Relaxed structures from a DFT study of these cases:
- tetrakis(dimethylamido)hafnium adsorbed on a full inhibitor layer of butylphosphonic acid (bound by BuPO3H2 + OH* → PC4H10O3* + H2O; 3.3 per nm²) on amorphous HfO2 with 6.7 OH per nm²
- the reaction [C4H10O3P]H* + Hf(NMe2)4 → [C4H10O3P]Hf(NMe2)3* + HNMe2 (Hf(NMe2)4 = tetrakis(dimethylamido)hafnium) at a full inhibitor layer of butylphosphonic acid (bound by BuPO3H2 + OH* → PC4H10O3* + H2O; 3.3 per nm²) on amorphous HfO2 with 6.7 OH per nm²
- the reaction Hf(NMe2)4 → HfC8H24N4(H)* (in which the surface's O-H bond parts, with what it took from the surface in brackets; Hf(NMe2)4 = tetrakis(dimethylamido)hafnium) at a full inhibitor layer of butylphosphonic acid (bound by BuPO3H2 + OH* → PC4H10O3* + H2O; 3.3 per nm²) on amorphous HfO2 with 6.7 OH per nm²
- the reaction O-H* + Hf(NMe2)4 → O-Hf(NMe2)3* + HNMe2 (Hf(NMe2)4 = tetrakis(dimethylamido)hafnium) at a full inhibitor layer of butylphosphonic acid (bound by BuPO3H2 + OH* → PC4H10O3* + H2O; 3.3 per nm²) on amorphous HfO2 with 6.7 OH per nm²
- tetrakis(dimethylamido)hafnium adsorbed on a full inhibitor layer of butylphosphonic acid (bound by BuPO3H2 + OH* → PC4H10O3* + H2O; 3.3 per nm²), less one molecule per cell, on amorphous HfO2 with 6.7 OH per nm²
- the reaction Hf(NMe2)4 → HfC8H24N4(H)* (in which the surface's O-H bond parts, with what it took from the surface in brackets; Hf(NMe2)4 = tetrakis(dimethylamido)hafnium) at a full inhibitor layer of butylphosphonic acid (bound by BuPO3H2 + OH* → PC4H10O3* + H2O; 3.3 per nm²), less one molecule per cell, on amorphous HfO2 with 6.7 OH per nm²
- the reaction O-H* + Hf(NMe2)4 → O-Hf(NMe2)3* + HNMe2 (Hf(NMe2)4 = tetrakis(dimethylamido)hafnium) at a full inhibitor layer of butylphosphonic acid (bound by BuPO3H2 + OH* → PC4H10O3* + H2O; 3.3 per nm²), less one molecule per cell, on amorphous HfO2 with 6.7 OH per nm²
- the reaction [C4H9O3P]H* + Hf(NMe2)4 → [C4H9O3P]Hf(NMe2)3* + HNMe2 (Hf(NMe2)4 = tetrakis(dimethylamido)hafnium) at a full inhibitor layer of butylphosphonic acid (bound by BuPO3H2 + OH* → PC4H10O3* + H2O; 3.3 per nm²), less one molecule per cell, on amorphous HfO2 with 6.7 OH per nm²

They can include metastable forms and reference structures, such as a clean host or a free molecule. Learned potentials proposed many of the starting structures, and made any amorphous part.

A slab (C20H65Hf29N4O69P3), relaxed in r2SCAN+rVV10 with the first 49 atoms held:
190
Lattice="11.0452 0 0 -0.3012 10.8186 0 0 0 32.5" pbc="T T F"
H 3.936 6.808 6
O 4.147 7.473 6.655
H 0.503 1.544 7.021
H 2.618 3.776 7.005
O 1.034 0.885 7.479
O 1.971 3.436 7.627
H 6.892 8.544 7.691
O 1.544 9.102 7.869
O 9.528 8.735 8.066
Hf 3.057 7.979 8.209
H 4.377 10.627 8.22
O 2.018 6.307 8.3
O 4.565 9.685 8.312
O 6.901 8.257 8.61
Hf -0.088 9.996 8.559
O 10.165 4.413 8.75
Hf 2.333 1.742 8.914
O 4.261 1.958 8.916
Hf 1.026 4.792 8.981
H 6.879 6.044 8.958
O 9.872 0.572 9.287
O 6.962 5.309 9.578
O 7.571 2.533 9.751
Hf 8.725 8.243 9.782
O 1.72 0.124 9.932
Hf 5.617 9.168 10.042
O 1.548 3.061 10.13
Hf 8.717 4.309 10.109
O 3.958 7.954 10.117
Hf 5.618 2.347 10.356
O 9.403 6.454 10.389
O 10.53 9.066 10.431
O 5.564 0.263 10.567
Hf 8.797 1.012 10.78
O 7.66 9.826 10.836
O 0.983 5.385 10.872
O 5.046 4.194 10.951
O 6.887 7.56 10.973
O 9.74 2.813 11.216
Hf 6.206 5.764 11.69
O 1.466 8.172 11.661
Hf 0.733 10.249 11.7
Hf -0.152 6.857 11.828
Hf 0.517 3.438 11.92
O 7.726 4.499 11.956
O 4.279 2.079 12.061
O 6.846 1.814 12.203
Hf 3.387 7.977 12.179
O 5.192 9.052 12.168
O 9.942 0.163 12.272
O 0.979 1.453 12.319
O 4.204 6.098 12.368
O 2.816 10.149 12.571
Hf 5.152 0.302 12.661
O 10.359 5.029 12.653
Hf 7.396 8.694 12.727
Hf 4.011 4.01 12.763
O 9.406 8.086 12.772
O 2.131 3.775 13.185
O 6.764 6.86 13.386
O 6.692 10.453 13.473
Hf 7.458 3.093 13.633
O 0.452 9.878 13.698
O 0.405 6.887 13.933
Hf 10.823 1.054 13.99
O 5.634 4.092 13.955
O 8.876 1.754 14.234
O 0.004 3.118 14.221
O 3.114 8.053 14.241
O 8.232 4.835 14.504
O 4.415 0.234 14.56
Hf 10.236 5.079 14.699
Hf 10.176 8.557 14.729
Hf 2.25 10.087 14.729
O 7.924 8.732 14.821
O 1.648 1.122 15.031
O 3.279 5.117 15.037
H 4.782 7.017 14.978
Hf 7.945 0.131 15.103
O 6.57 1.802 15.102
Hf 1.848 3.298 15.286
Hf 7.458 6.622 15.284
Hf 1.959 6.829 15.399
O 9.639 10.507 15.369
O 5.356 6.594 15.634
O 3.794 2.74 15.67
O 9.49 6.831 15.658
O 0.921 5.112 15.773
O 0.976 8.623 15.81
Hf 4.97 4.498 16.018
Hf 4.993 1.208 16.265
O 9.653 3.983 16.556
O 6.915 5.124 16.677
O 3.24 10.181 16.707
H 7.596 4.443 16.798
O 6.39 10.668 16.755
O 0.83 2.862 17.121
H 6.328 9.789 17.154
O 5.771 2.882 17.295
O 2.701 7.003 17.346
O 7.198 7.748 17.314
P 10.607 3.551 17.672
H 6.348 7.4 17.726
O 4.077 4.946 17.846
H 7.905 7.472 17.91
H 0.657 5.641 18.061
H 5.34 2.955 18.154
H 8.908 9.68 18.225
P 3.382 10.413 18.235
H 10.237 0.309 18.28
O 4.222 1.025 18.303
H 9.213 6.031 18.344
P 3.699 6.353 18.316
H 7.999 0.926 18.512
O 4.963 7.209 18.487
O 9.859 2.625 18.657
C 0.018 4.988 18.656
H 4.631 8.418 18.661
H 1.415 9.252 18.776
H 1.481 0.182 18.88
H 7.261 3.808 18.927
O 4.425 9.49 18.866
C 9.257 10.504 18.858
C 1.861 10.186 19.139
C 9.849 5.735 19.189
N 8.418 0.494 19.336
H 6.845 9.615 19.279
H 10.647 7.726 19.395
H 0.598 4.609 19.499
H 9.777 10.079 19.718
H 9.251 5.061 19.809
H 5.815 3.881 19.95
C 6.88 4.158 19.888
H 6.919 5.259 19.875
C 2.931 6.266 19.941
C 7.095 10.445 19.942
H 1.205 2.071 20.04
H 2.416 5.307 20.005
C 10.213 6.947 20.035
H 2.155 7.038 19.974
H 6.486 0.194 20.125
H 8.188 7.746 20.149
Hf 9.155 2.304 20.64
C 2.179 10.13 20.639
H -0.048 6.659 20.744
C 9.017 7.481 20.811
H 2.92 9.344 20.809
H 2.966 0.247 20.937
H 1.871 3.486 20.856
H 7.479 10.053 20.88
C 1.215 2.611 20.99
N 7.627 3.592 20.992
H 4.727 5.731 21.027
C 3.893 6.434 21.116
H 4.338 7.434 21.081
H 0.523 8.917 21.262
N 10.928 2.985 21.394
H 9.265 8.37 21.396
H 0.223 10.641 21.4
H 8.646 6.719 21.501
C 0.986 9.868 21.544
H 1.706 1.976 21.746
H 6.683 1.274 22.183
C 7.115 4.069 22.257
H 7.185 5.165 22.33
N 8.784 1.23 22.388
H 6.051 3.811 22.377
H 0.401 4.79 22.363
H 2.837 5.191 22.515
C 3.19 6.226 22.452
H 2.29 6.853 22.486
C -0.094 3.829 22.57
C 7.452 0.89 22.855
H 9.937 4.047 22.914
C 1.412 9.823 23.006
H 7.001 10.62 22.953
H 10.758 1.052 23.076
H 7.663 3.63 23.091
H 2.2 9.081 23.155
C 9.75 0.745 23.349
H 1.81 10.79 23.325
H 0.449 3.361 23.407
H 9.437 10.464 23.43
H 4.976 5.909 23.637
C 4.085 6.541 23.641
H 4.42 7.581 23.614
H 0.582 9.57 23.666
H 7.267 1.318 23.853
H 9.536 1.132 24.359
H 3.566 6.381 24.587

A slab (C18H58Hf29N3O69P3), relaxed in r2SCAN+rVV10 with the first 49 atoms held:
180
Lattice="11.0452 0 0 -0.3012 10.8186 0 0 0 32.5" pbc="T T F"
H 3.936 6.808 6
O 4.147 7.473 6.655
H 0.503 1.544 7.021
H 2.618 3.776 7.005
O 1.034 0.885 7.479
O 1.971 3.436 7.627
H 6.892 8.544 7.691
O 1.544 9.102 7.869
O 9.528 8.735 8.066
Hf 3.057 7.979 8.209
H 4.377 10.627 8.22
O 2.018 6.307 8.3
O 4.565 9.685 8.312
O 6.901 8.257 8.61
Hf -0.088 9.996 8.559
O 10.165 4.413 8.75
Hf 2.333 1.742 8.914
O 4.261 1.958 8.916
Hf 1.026 4.792 8.981
H 6.879 6.044 8.958
O 9.872 0.572 9.287
O 6.962 5.309 9.578
O 7.571 2.533 9.751
Hf 8.725 8.243 9.782
O 1.72 0.124 9.932
Hf 5.617 9.168 10.042
O 1.548 3.061 10.13
Hf 8.717 4.309 10.109
O 3.958 7.954 10.117
Hf 5.618 2.347 10.356
O 9.403 6.454 10.389
O 10.53 9.066 10.431
O 5.564 0.263 10.567
Hf 8.797 1.012 10.78
O 7.66 9.826 10.836
O 0.983 5.385 10.872
O 5.046 4.194 10.951
O 6.887 7.56 10.973
O 9.74 2.813 11.216
Hf 6.206 5.764 11.69
O 1.466 8.172 11.661
Hf 0.733 10.249 11.7
Hf -0.152 6.857 11.828
Hf 0.517 3.438 11.92
O 7.726 4.499 11.956
O 4.279 2.079 12.061
O 6.846 1.814 12.203
Hf 3.387 7.977 12.179
O 5.192 9.052 12.168
O 9.941 0.16 12.27
O 0.977 1.45 12.313
O 4.203 6.097 12.365
O 10.353 5.029 12.646
O 2.819 10.147 12.577
Hf 5.151 0.302 12.668
Hf 7.395 8.699 12.729
Hf 4.016 4.01 12.76
O 9.406 8.085 12.774
O 2.135 3.768 13.18
O 6.758 6.865 13.387
O 6.691 10.455 13.486
Hf 7.454 3.09 13.638
O 0.452 9.874 13.696
O 0.397 6.874 13.935
Hf 10.818 1.049 13.985
O 5.629 4.09 13.959
O 8.873 1.753 14.235
O 0.003 3.118 14.197
O 3.108 8.044 14.241
O 8.222 4.846 14.495
O 4.414 0.243 14.57
Hf 10.226 5.077 14.684
Hf 10.173 8.557 14.732
Hf 2.252 10.085 14.73
O 7.925 8.729 14.824
O 1.655 1.12 15.01
O 3.267 5.11 15.029
H 4.768 7.012 14.977
Hf 7.943 0.134 15.122
O 6.571 1.812 15.117
Hf 1.854 3.293 15.261
Hf 7.447 6.631 15.285
Hf 1.948 6.818 15.393
O 9.638 10.504 15.364
O 5.342 6.587 15.632
O 3.791 2.74 15.689
O 9.484 6.824 15.666
O 0.905 5.09 15.787
O 0.972 8.62 15.803
Hf 4.959 4.496 16.028
Hf 5.002 1.205 16.285
O 9.617 3.909 16.49
O 6.912 5.126 16.678
O 3.248 10.18 16.725
O 6.354 10.64 16.74
H 7.569 4.419 16.774
O 0.791 2.772 17.073
H 6.34 9.754 17.131
O 5.781 2.892 17.322
O 2.66 7.016 17.335
O 7.096 7.807 17.286
P 10.547 3.418 17.59
H 6.271 7.454 17.741
O 4.05 4.977 17.825
H 7.823 7.715 17.912
H 0.547 5.473 18.074
H 5.373 2.953 18.193
P 3.286 10.475 18.248
O 4.178 1.064 18.306
H 9.046 5.751 18.275
P 3.649 6.372 18.32
O 9.755 2.42 18.499
O 4.882 7.249 18.545
H 1.326 0.297 18.587
C -0.099 4.812 18.655
H 1.278 9.371 18.66
H 4.491 8.524 18.757
H 6.937 4.812 19.037
O 4.237 9.534 19.01
C 1.674 10.336 19.002
C 9.708 5.563 19.128
H 10.466 7.566 19.076
H 7.167 0.584 19.221
H 0.478 4.448 19.508
H 5.423 4.417 19.834
H 9.136 4.956 19.844
H 1.865 6.787 19.81
C 10.041 6.877 19.818
C 2.788 6.209 19.904
H 7.959 7.543 19.861
H 7.208 9.806 19.873
C 6.49 4.612 20.01
H 2.493 5.161 20.003
C 7.287 0.023 20.162
Hf 8.796 2.439 20.291
C 8.84 7.5 20.51
C 1.768 10.389 20.532
H 6.551 5.531 20.612
H 10.828 6.702 20.56
H 6.306 0.028 20.655
H 0.587 2.053 20.713
N 7.111 3.493 20.684
H 9.053 8.516 20.841
H 2.336 0.584 20.851
H 0.265 8.919 20.875
H 2.589 9.744 20.861
H 10.687 10.552 20.924
N 8.327 0.609 20.994
H 3.881 7.705 21.007
C 3.556 6.669 21.14
C 0.493 9.93 21.226
H 4.468 6.079 21.261
H 1.123 3.571 21.446
H 8.542 6.91 21.381
C 0.436 2.719 21.569
H 5.322 2.81 21.59
N 10.101 3.155 21.65
C 6.339 3.128 21.861
C 8.407 0.031 22.312
H 1.78 7.125 22.262
H 8.358 9.781 22.288
H 6.812 2.313 22.413
C 2.708 6.557 22.402
H 0.748 2.179 22.473
H 6.243 3.985 22.546
H 2.406 5.513 22.547
H 10.523 5.018 22.551
C 9.901 4.122 22.707
H 8.857 4.435 22.743
C 0.629 9.917 22.743
H 7.446 0.112 22.849
H 9.171 0.543 22.9
H 1.099 0.103 23.137
H 1.476 9.3 23.053
H 10.778 9.518 23.222
H 3.741 8.103 23.516
C 3.441 7.059 23.638
H 10.172 3.709 23.69
H 4.35 6.478 23.814
H 2.821 6.99 24.533
